Relaxed surfaces of Ge2SeS (Pmc21)

Miller indices refer to the conventional cell with roughly a = 3.7 Å, b = 4.5 Å, c = 10.9 Å. A slab's termination, or an adsorbate's site, needn't be the most stable one. Unless it was free, the lattice is the bulk crystal's, which may come from another functional.

A (001) slab (4 Ge, 2 S and 2 Se atoms), relaxed in r2SCAN with the first 4 atoms held:
8
Lattice="3.6913 0 0 0 4.6258 0 0 0 22.0737" pbc="T T F"
Se 0 1.226 9.42
Ge 1.846 2.953 9.63
Ge 0 4.142 12.444
S 1.846 1.086 12.775
Ge 0 0.504 6.981
S 1.846 3.556 7.285
Se 0 3.403 14.903
Ge 1.846 1.675 15.103

A (010) slab (12 Ge, 6 S and 6 Se atoms), relaxed in r2SCAN:
24
Lattice="3.6913 0 0 0 10.9881 0 0 0 28.7458" pbc="T T F"
Ge 0 10.342 7.547
Se 0 1.641 8.655
S 1.846 9.516 8.918
Ge 1.846 7.085 9.03
Ge 1.846 1.299 10.389
Se 0 7.077 10.759
S 1.846 3.655 10.941
Ge 0 9.573 11.585
Ge 0 3.998 12.504
S 1.846 9.197 13.133
Se 0 1.554 13.323
Ge 1.846 6.852 13.702
Ge 1.846 1.358 15.043
Se 0 7.048 15.423
S 1.846 3.703 15.612
Ge 0 9.492 16.242
Ge 0 4.079 17.161
S 1.846 9.149 17.805
Se 0 1.583 17.987
Ge 1.846 6.793 18.356
Ge 1.846 1.591 19.715
S 1.846 4.022 19.828
Se 0 7.135 20.091
Ge 0 4.848 21.198

A (012) slab (12 Ge, 6 S and 6 Se atoms), relaxed in r2SCAN with the first 8 atoms held:
24
Lattice="3.6913 0 0 0 14.3642 0 0 0 23.0305" pbc="T T F"
Se 0 11.009 10.489
S 1.846 14.136 10.88
Ge 1.846 3.954 10.965
Ge 0 7.594 11.128
Ge 0 1.036 11.868
Ge 1.846 11.96 11.944
Se 0 5.226 12.151
S 1.846 8.352 12.542
Se 0 7.906 6.984
S 1.846 10.97 7.311
Ge 0 5.389 7.658
Ge 0 12.226 8.264
Ge 1.846 0.603 8.421
Ge 1.846 8.813 8.468
Se 0 2.223 8.776
S 1.846 5.684 9.235
Se 0 13.668 13.795
S 1.846 2.637 14.063
Ge 0 10.593 14.519
Ge 0 4.044 14.602
Ge 1.846 7.043 14.575
Ge 1.846 13.835 15.52
Se 0 8.317 15.737
S 1.846 11.422 15.901
